Relaxed structures: P42/mnm GeO2(100) on F-43m AlP(100)

7 cells of GeO2(100) on 6 of AlP(100), with [01-1] along [001]; the film is strained by +4.3% and −3.0% in the plane and −0.5% along its normal. The learned potential PET-MAD placed the film on the substrate, for up to three pairs of terminations. DFT then relaxed up to 6 Å on each side of the interface, with the rest of the substrate held and the rest of the film rigid, and the same atoms of each slab alone.

The interface (42 Al, 56 Ge, 112 O and 42 P atoms), relaxed in r2SCAN+rVV10:
252
Lattice="3.8633 3.8633 0 -11.59 11.59 0 0 0 50.4" pbc="T T F"
P -1.929 3.85 6.555
P -5.793 7.714 6.555
P -9.656 11.577 6.555
Al -3.37 3.862 8.247
Al -7.234 7.725 8.247
Al -11.097 11.588 8.247
Al -0.495 3.865 8.251
Al -4.359 7.729 8.251
Al -8.222 11.592 8.251
P 0.002 1.931 9.519
P -3.861 5.794 9.519
P -0.003 5.797 9.522
P -7.725 9.658 9.519
P -3.867 9.661 9.522
P -7.73 13.524 9.522
Al 1.932 1.963 10.902
Al -1.931 5.826 10.902
Al 1.933 5.763 10.897
Al -1.93 9.626 10.897
Al -5.795 9.689 10.902
Al -5.793 13.489 10.897
P -1.931 3.861 12.238
P -5.794 7.724 12.238
P -9.658 11.587 12.238
P 1.931 3.864 12.277
P -1.932 7.727 12.277
P -5.795 11.59 12.277
Al 0 0 13.619
Al -3.863 3.863 13.619
Al 0 3.863 13.619
Al -7.727 7.727 13.619
Al -3.863 7.727 13.619
Al -7.727 11.59 13.619
P 0 1.932 14.985
P -3.863 5.795 14.985
P 0 5.795 14.985
P -7.727 9.658 14.985
P -3.863 9.658 14.985
P -7.727 13.522 14.985
Al -1.932 1.932 16.351
Al 1.932 1.932 16.351
Al -5.795 5.795 16.351
Al -1.932 5.795 16.351
Al -9.658 9.658 16.351
Al -5.795 9.658 16.351
P -1.932 3.863 17.717
P 1.932 3.863 17.717
P -5.795 7.727 17.717
P -1.932 7.727 17.717
P -9.658 11.59 17.717
P -5.795 11.59 17.717
Al 0 0 19.082
Al -3.863 3.863 19.082
Al 0 3.863 19.082
Al -7.727 7.727 19.082
Al -3.863 7.727 19.082
Al -7.727 11.59 19.082
P -0.066 1.941 20.406
P -0.042 5.799 20.428
P -7.677 9.622 20.444
P -3.845 5.808 20.469
P -3.821 9.671 20.488
P -7.699 13.528 20.461
Al 1.875 2.013 21.723
Al -1.925 5.798 21.849
Al 1.871 5.78 21.78
Al -5.726 13.351 21.838
Al -5.742 5.885 21.871
Al -5.765 9.687 21.863
P -9.632 11.591 22.873
P -1.947 3.808 23.189
P 1.683 3.917 23.193
P -1.813 7.773 23.173
P -5.895 11.477 23.35
P -5.67 7.81 23.355
Al -7.765 15.401 24.079
Al 0.068 7.598 24.636
Al -7.742 7.837 24.561
Al -3.598 7.85 24.665
Al -0.224 3.458 24.756
Al -8.693 12.254 24.951
O -7.809 13.887 25.037
P 0.774 1.552 25.578
P -8.792 9.794 25.552
P -3.585 5.813 25.859
O -0.409 6.449 25.859
O -2.943 8.689 26.072
O -1.35 3.717 26.165
O -7.07 7.365 26.168
O -7.933 12.144 26.644
Ge -6.926 13.664 26.7
O -7.765 9.665 26.862
Ge -1.691 9.409 27.047
Ge 3.003 4.622 27.1
Ge -1.618 6.4 27.137
Ge -6.914 8.146 27.724
O -7.458 14.906 27.839
Ge -1.268 3.567 27.879
Ge -7.394 11.045 27.983
O -1.345 7.935 28.096
O -0.841 5.234 28.339
O -5.717 6.894 28.272
O -6.505 12.492 28.447
O -0.231 2.329 28.479
O -6.169 9.704 28.466
O -2.764 3.225 28.855
O -3.37 5.942 28.912
O 1.625 4.308 28.996
O -3.822 8.723 28.979
O -8.747 10.524 29.034
O -4.25 11.563 28.997
O -9.419 13.074 28.966
Ge 1.154 2.736 29.759
Ge -3.827 4.457 29.828
Ge -4.321 7.198 29.797
Ge -4.841 9.886 29.848
Ge 0.62 5.485 29.87
Ge -9.869 11.674 29.942
Ge -5.435 12.716 29.893
O -0.539 6.718 30.609
O 0.503 1.167 30.73
O -0.055 3.914 30.681
O -5.02 5.586 30.655
O -5.551 8.316 30.685
O -6.024 11.111 30.662
O -6.594 13.924 30.672
O -2.467 4.773 31.148
O -1.93 2.021 31.165
O 2.504 3.101 31.168
O -3.006 7.516 31.175
O -7.975 9.207 31.167
O -3.579 10.293 31.194
O -8.497 11.957 31.185
Ge -0.785 0.833 32.03
Ge -1.337 3.593 32.03
Ge -1.889 6.353 32.03
Ge -6.856 8.008 32.03
Ge -2.441 9.112 32.03
Ge -7.408 10.768 32.03
Ge -7.96 13.527 32.03
O -0.238 2.412 32.912
O -0.79 5.172 32.912
O -5.757 6.828 32.912
O -1.342 7.931 32.912
O -6.309 9.587 32.912
O -6.861 12.347 32.912
O -7.413 15.106 32.912
O -2.722 3.241 33.338
O 1.693 4.345 33.338
O -3.274 6 33.338
O -3.826 8.76 33.338
O -8.793 10.416 33.338
O -4.378 11.519 33.338
O -9.345 13.175 33.338
Ge 1.147 2.765 34.22
Ge -3.82 4.42 34.22
Ge 0.595 5.524 34.22
Ge -4.372 7.18 34.22
Ge -4.924 9.94 34.22
Ge -9.891 11.595 34.22
Ge -5.476 12.699 34.22
O 0.6 1.187 35.101
O 0.048 3.947 35.101
O -4.919 5.602 35.101
O -0.503 6.706 35.101
O -5.471 8.362 35.101
O -6.023 11.121 35.101
O -6.574 13.881 35.101
O -1.884 2.015 35.527
O 2.531 3.119 35.527
O -2.436 4.775 35.527
O -2.988 7.534 35.527
O -7.955 9.19 35.527
O -3.54 10.294 35.527
O -8.507 11.949 35.527
Ge -0.785 0.833 36.409
Ge -1.337 3.593 36.409
Ge -1.889 6.353 36.409
Ge -6.856 8.008 36.409
Ge -2.441 9.112 36.409
Ge -7.408 10.768 36.409
Ge -7.96 13.527 36.409
O -0.238 2.412 37.291
O -0.79 5.172 37.291
O -5.757 6.828 37.291
O -1.342 7.931 37.291
O -6.309 9.587 37.291
O -6.861 12.347 37.291
O -7.413 15.106 37.291
O -2.722 3.241 37.717
O 1.693 4.345 37.717
O -3.274 6 37.717
O -3.826 8.76 37.717
O -8.793 10.416 37.717
O -4.378 11.519 37.717
O -9.345 13.175 37.717
Ge 1.147 2.765 38.599
Ge -3.82 4.42 38.599
Ge 0.595 5.524 38.599
Ge -4.372 7.18 38.599
Ge -4.924 9.94 38.599
Ge -9.891 11.595 38.599
Ge -5.476 12.699 38.599
O 0.603 1.189 39.48
O 0.051 3.949 39.48
O -4.917 5.605 39.48
O -0.501 6.709 39.48
O -5.468 8.364 39.48
O -6.02 11.124 39.48
O -6.572 13.883 39.48
O -1.88 2.021 39.918
O 2.535 3.125 39.918
O -2.432 4.78 39.918
O -2.984 7.54 39.918
O -7.951 9.195 39.918
O -3.536 10.299 39.918
O -8.503 11.955 39.918
Ge -0.785 0.83 40.794
Ge -1.337 3.59 40.794
Ge -1.889 6.349 40.794
Ge -6.856 8.005 40.794
Ge -2.441 9.109 40.794
Ge -7.408 10.765 40.794
Ge -7.96 13.524 40.794
O -0.168 2.416 41.634
O -0.72 5.175 41.634
O -5.687 6.831 41.634
O -1.272 7.935 41.634
O -6.239 9.59 41.634
O -11.206 11.246 41.634
O -6.791 12.35 41.634
O -2.567 3.278 42.179
O 1.849 4.382 42.179
O -3.118 6.038 42.179
O -3.67 8.797 42.179
O -8.637 10.453 42.179
O -4.222 11.557 42.179
O -9.189 13.213 42.179
Ge 1.08 2.71 42.965
Ge -3.887 4.366 42.965
Ge 0.528 5.47 42.965
Ge -4.439 7.125 42.965
Ge -4.991 9.885 42.965
Ge -9.958 11.54 42.965
Ge -5.543 12.644 42.965
O 0.863 1.218 43.956
O 0.311 3.978 43.956
O -4.656 5.633 43.956
O -0.241 6.737 43.956
O -5.208 8.393 43.956
O -5.76 11.152 43.956
O -6.312 13.912 43.956

The strained slab of P42/mnm GeO2(100) alone (56 Ge and 112 O atoms), relaxed in r2SCAN+rVV10:
168
Lattice="3.8633 3.8633 0 -11.59 11.59 0 0 0 30.72" pbc="T T F"
O -1.33 2.201 6.742
O 3.09 3.301 6.746
O -1.88 4.961 6.737
O -2.433 7.72 6.736
O -7.402 9.367 6.737
O -2.986 10.473 6.735
O -7.951 12.127 6.746
Ge -0.554 0.934 7.724
Ge -1.105 3.696 7.721
Ge -1.656 6.455 7.721
Ge -6.628 8.103 7.721
Ge -2.209 9.212 7.722
Ge -7.178 10.858 7.724
Ge -7.729 13.622 7.725
O 0.213 2.615 8.509
O -0.334 5.375 8.508
O -5.302 7.03 8.508
O -0.885 8.134 8.507
O -5.854 9.781 8.51
O -10.824 11.441 8.507
O -6.41 12.539 8.509
O -2.353 3.404 9.047
O -2.904 6.165 9.047
O -3.458 8.92 9.048
O -4.014 11.678 9.048
O -8.982 13.336 9.049
O 2.06 4.51 9.051
O -8.428 10.576 9.051
Ge 1.444 2.926 9.89
Ge -3.52 4.583 9.889
Ge 0.893 5.687 9.892
Ge -4.073 7.339 9.89
Ge -4.625 10.096 9.89
Ge -9.595 11.753 9.889
Ge -5.178 12.855 9.889
O 0.904 1.355 10.768
O 0.35 4.117 10.769
O -4.617 5.77 10.769
O -0.201 6.88 10.771
O -5.17 8.527 10.767
O -10.137 10.183 10.765
O -5.721 11.286 10.766
O -1.581 2.178 11.202
O 2.834 3.282 11.199
O -2.131 4.937 11.2
O -2.685 7.697 11.2
O -7.654 9.353 11.2
O -3.238 10.457 11.199
O -8.206 12.112 11.2
Ge -0.485 0.994 12.076
Ge -1.036 3.753 12.076
Ge -1.588 6.513 12.076
Ge -6.555 8.168 12.076
Ge -2.14 9.272 12.076
Ge -7.107 10.928 12.076
Ge -7.659 13.688 12.076
O 0.063 2.573 12.958
O -0.489 5.332 12.958
O -5.456 6.988 12.958
O -1.041 8.092 12.958
O -6.008 9.747 12.958
O -10.975 11.403 12.958
O -6.56 12.507 12.958
O -2.421 3.401 13.384
O 1.994 4.505 13.384
O -2.973 6.161 13.384
O -3.525 8.92 13.384
O -8.492 10.576 13.384
O -4.077 11.68 13.384
O -9.044 13.335 13.384
Ge 1.448 2.925 14.267
Ge -3.519 4.581 14.267
Ge 0.896 5.684 14.267
Ge -4.071 7.34 14.267
Ge -4.623 10.1 14.267
Ge -9.59 11.755 14.267
Ge -5.175 12.859 14.267
O 0.901 1.347 15.148
O 0.349 4.107 15.148
O -4.618 5.762 15.148
O -0.203 6.866 15.148
O -5.17 8.522 15.148
O -10.137 10.178 15.148
O -5.722 11.281 15.148
O -1.583 2.175 15.574
O 2.832 3.279 15.574
O -2.135 4.935 15.574
O -2.687 7.694 15.574
O -7.654 9.35 15.574
O -3.239 10.454 15.574
O -8.206 12.11 15.574
Ge -0.485 0.994 16.456
Ge -1.036 3.753 16.456
Ge -1.588 6.513 16.456
Ge -6.555 8.168 16.456
Ge -2.14 9.272 16.456
Ge -7.107 10.928 16.456
Ge -7.659 13.688 16.456
O 0.063 2.573 17.337
O -0.489 5.332 17.337
O -5.456 6.988 17.337
O -1.041 8.092 17.337
O -6.008 9.747 17.337
O -10.975 11.403 17.337
O -6.56 12.507 17.337
O -2.421 3.401 17.763
O 1.994 4.505 17.763
O -2.973 6.161 17.763
O -3.525 8.92 17.763
O -8.492 10.576 17.763
O -4.077 11.68 17.763
O -9.044 13.335 17.763
Ge 1.448 2.925 18.646
Ge -3.519 4.581 18.646
Ge 0.896 5.684 18.646
Ge -4.071 7.34 18.646
Ge -4.623 10.1 18.646
Ge -9.59 11.755 18.646
Ge -5.175 12.859 18.646
O 0.904 1.35 19.527
O 0.352 4.109 19.527
O -4.616 5.765 19.527
O -0.2 6.869 19.527
O -5.168 8.524 19.527
O -10.135 10.18 19.527
O -5.719 11.284 19.527
O -1.579 2.181 19.965
O 2.836 3.285 19.965
O -2.131 4.94 19.965
O -2.683 7.7 19.965
O -7.65 9.356 19.965
O -3.235 10.46 19.965
O -8.202 12.115 19.965
Ge -0.484 0.991 20.841
Ge -1.036 3.75 20.841
Ge -1.588 6.51 20.841
Ge -6.555 8.165 20.841
Ge -2.14 9.269 20.841
Ge -7.107 10.925 20.841
Ge -7.659 13.684 20.841
O 0.133 2.576 21.681
O -0.419 5.335 21.681
O -5.386 6.991 21.681
O -0.971 8.095 21.681
O -5.938 9.751 21.681
O -10.905 11.406 21.681
O -6.49 12.51 21.681
O -2.266 3.438 22.226
O 2.15 4.542 22.226
O -2.817 6.198 22.226
O -7.785 7.854 22.226
O -3.369 8.957 22.226
O -8.337 10.613 22.226
O -8.889 13.373 22.226
Ge 1.381 2.87 23.012
Ge -3.586 4.526 23.012
Ge 0.829 5.63 23.012
Ge -4.138 7.285 23.012
Ge -4.69 10.045 23.012
Ge -9.657 11.701 23.012
Ge -5.242 12.805 23.012
O 1.164 1.378 24.003
O 0.612 4.138 24.003
O -4.355 5.794 24.003
O 0.06 6.897 24.003
O -4.907 8.553 24.003
O -9.874 10.209 24.003
O -5.459 11.313 24.003

The interface (42 Al, 56 Ge, 112 O and 42 P atoms), relaxed in r2SCAN+rVV10:
252
Lattice="3.8633 3.8633 0 -11.59 11.59 0 0 0 50.4" pbc="T T F"
Al 1.935 1.935 7.033
P -1.929 3.616 7.005
P 1.932 4.116 7.005
Al -1.928 5.798 7.033
P -5.792 7.479 7.005
P -1.931 7.98 7.005
Al -5.791 9.661 7.033
P -9.656 11.343 7.005
P -5.794 11.843 7.005
Al 0.001 0 8.413
Al -3.862 3.863 8.413
Al 0 3.86 8.415
Al -7.725 7.727 8.413
Al -3.864 7.724 8.415
Al -7.727 11.587 8.415
P 0.018 1.929 9.805
P -3.846 5.792 9.805
P -0.017 5.794 9.803
P -7.709 9.656 9.805
P -3.88 9.657 9.803
P -7.743 13.521 9.803
Al -1.929 5.795 11.18
Al 1.932 5.794 11.155
Al -5.792 9.659 11.18
Al -1.932 9.657 11.155
Al -9.655 13.522 11.18
Al -5.795 13.521 11.155
P -1.932 3.863 12.532
P 1.932 3.863 12.532
P -5.795 7.727 12.532
P -1.932 7.727 12.532
P -9.658 11.59 12.532
P -5.795 11.59 12.532
Al 0 0 13.898
Al -3.863 3.863 13.898
Al 0 3.863 13.898
Al -7.727 7.727 13.898
Al -3.863 7.727 13.898
Al -7.727 11.59 13.898
P 0 1.932 15.264
P -3.863 5.795 15.264
P 0 5.795 15.264
P -7.727 9.658 15.264
P -3.863 9.658 15.264
P -7.727 13.522 15.264
Al -1.932 1.932 16.63
Al 1.932 1.932 16.63
Al -5.795 5.795 16.63
Al -1.932 5.795 16.63
Al -9.658 9.658 16.63
Al -5.795 9.658 16.63
P -1.932 3.863 17.996
P 1.932 3.863 17.996
P -5.795 7.727 17.996
P -1.932 7.727 17.996
P -9.658 11.59 17.996
P -5.795 11.59 17.996
Al -0.019 3.682 19.336
Al -0.006 7.723 19.321
Al -3.844 7.858 19.325
Al -7.708 7.798 19.396
Al -7.727 11.616 19.426
Al -7.746 15.401 19.406
P -0.085 5.672 20.514
P -3.833 5.897 20.574
P -7.643 9.692 20.828
P -3.73 9.733 20.788
P -0.138 1.829 20.851
P -7.814 13.529 20.853
Al -1.94 5.739 21.903
Al 1.615 5.574 22.068
Al -5.58 5.954 22.096
Al -9.656 9.743 22.16
Al -5.62 9.732 22.195
Al 1.784 1.88 22.307
P -2.787 3.81 23.166
P -1.267 7.684 23.155
P -5.537 11.689 23.539
P -5.31 7.823 23.637
P -9.786 11.546 23.647
P 1.222 3.816 23.651
Al -0.924 3.515 24.543
Al -7.673 11.347 24.505
Al -3.071 7.91 24.752
Ge -7.35 7.905 25.266
O -7.327 9.883 25.585
O -2.574 9.328 25.679
O -2.808 6.669 25.925
O -0.951 2.204 26.009
O -1.243 4.656 25.976
O -7.753 12.132 26.149
O -8.332 14.762 26.12
Ge -0.302 0.796 27.017
Ge -1.548 6.246 27.007
Ge -6.87 10.735 27.142
Ge -7.461 13.575 27.16
Ge -0.726 3.574 27.306
Ge -1.931 9.274 27.259
O -0.804 7.846 27.565
O -5.621 9.694 27.716
O -5.053 6.855 27.783
O 0.454 2.398 27.928
O -10.587 11.344 27.86
O -6.194 12.45 27.858
O -0.191 5.211 27.972
O -2.184 3.242 28.337
O 2.258 4.383 28.337
O -2.689 5.915 28.402
O -3.248 8.755 28.377
O -8.201 10.436 28.371
O -3.803 11.506 28.437
O -8.744 13.204 28.43
Ge -4.491 9.985 29.116
Ge -3.94 7.192 29.164
Ge -8.743 8.792 29.239
Ge 1.724 2.754 29.298
Ge -3.257 4.427 29.302
Ge 1.135 5.521 29.265
Ge -9.333 11.579 29.276
O 1.133 1.196 30.138
O 0.59 3.951 30.119
O -4.413 5.569 30.07
O 0.043 6.726 30.102
O -4.956 8.389 30.081
O -9.912 10.015 30.096
O -5.574 11.116 30.135
O -1.347 2.027 30.536
O -2.456 7.503 30.541
O 3.065 3.14 30.556
O -1.882 4.757 30.55
O -7.453 9.2 30.595
O -2.995 10.291 30.577
O -8.007 11.965 30.578
Ge -0.255 0.832 31.436
Ge -0.806 3.591 31.436
Ge -1.358 6.351 31.436
Ge -6.325 8.007 31.436
Ge -1.91 9.111 31.436
Ge -6.877 10.766 31.436
Ge -7.429 13.526 31.436
O 0.293 2.411 32.318
O -0.259 5.171 32.318
O -5.226 6.826 32.318
O -0.811 7.93 32.318
O -5.778 9.586 32.318
O -10.745 11.242 32.318
O -6.33 12.345 32.318
O -2.191 3.239 32.744
O 2.224 4.343 32.744
O -2.743 5.999 32.744
O -3.295 8.758 32.744
O -8.262 10.414 32.744
O -3.847 11.518 32.744
O -8.814 13.174 32.744
Ge 1.678 2.763 33.626
Ge -3.289 4.419 33.626
Ge 1.126 5.523 33.626
Ge -3.841 7.178 33.626
Ge -8.809 8.834 33.626
Ge -4.393 9.938 33.626
Ge -9.36 11.594 33.626
O 1.131 1.186 34.508
O 0.579 3.945 34.508
O -4.388 5.601 34.508
O 0.027 6.705 34.508
O -4.94 8.36 34.508
O -9.907 10.016 34.508
O -5.492 11.12 34.508
O -1.353 2.014 34.934
O 3.062 3.118 34.934
O -1.905 4.773 34.934
O -2.457 7.533 34.934
O -7.424 9.188 34.934
O -3.009 10.292 34.934
O -7.976 11.948 34.934
Ge -0.255 0.832 35.815
Ge -0.806 3.591 35.815
Ge -1.358 6.351 35.815
Ge -6.325 8.007 35.815
Ge -1.91 9.111 35.815
Ge -6.877 10.766 35.815
Ge -7.429 13.526 35.815
O 0.293 2.411 36.697
O -0.259 5.171 36.697
O -5.226 6.826 36.697
O -0.811 7.93 36.697
O -5.778 9.586 36.697
O -10.745 11.242 36.697
O -6.33 12.345 36.697
O -2.191 3.239 37.123
O 2.224 4.343 37.123
O -2.743 5.999 37.123
O -3.295 8.758 37.123
O -8.262 10.414 37.123
O -3.847 11.518 37.123
O -8.814 13.174 37.123
Ge 1.678 2.763 38.005
Ge -3.289 4.419 38.005
Ge 1.126 5.523 38.005
Ge -3.841 7.178 38.005
Ge -8.809 8.834 38.005
Ge -4.393 9.938 38.005
Ge -9.36 11.594 38.005
O 1.133 1.188 38.886
O 0.581 3.948 38.886
O -4.386 5.603 38.886
O 0.03 6.707 38.886
O -4.938 8.363 38.886
O -9.905 10.018 38.886
O -5.489 11.122 38.886
O -1.349 2.019 39.325
O 3.066 3.123 39.325
O -1.901 4.779 39.325
O -2.453 7.538 39.325
O -7.42 9.194 39.325
O -3.005 10.298 39.325
O -7.972 11.954 39.325
Ge -0.254 0.829 40.201
Ge -0.806 3.588 40.201
Ge -1.358 6.348 40.201
Ge -6.325 8.004 40.201
Ge -1.91 9.108 40.201
Ge -6.877 10.763 40.201
Ge -7.429 13.523 40.201
O 0.363 2.414 41.041
O -0.189 5.174 41.041
O -5.157 6.829 41.041
O -0.741 7.933 41.041
O -5.708 9.589 41.041
O -10.676 11.245 41.041
O -6.26 12.348 41.041
O -2.036 3.277 41.586
O 2.379 4.38 41.586
O -2.588 6.036 41.586
O -7.555 7.692 41.586
O -3.14 8.796 41.586
O -8.107 10.451 41.586
O -8.659 13.211 41.586
Ge 1.611 2.708 42.371
Ge -3.356 4.364 42.371
Ge 1.059 5.468 42.371
Ge -3.908 7.124 42.371
Ge -4.46 9.883 42.371
Ge -9.427 11.539 42.371
Ge -5.012 12.643 42.371
O 0.842 3.976 43.363
O -4.125 5.632 43.363
O 0.29 6.736 43.363
O -4.677 8.392 43.363
O -9.644 10.047 43.363
O -5.229 11.151 43.363
O -10.196 12.807 43.363
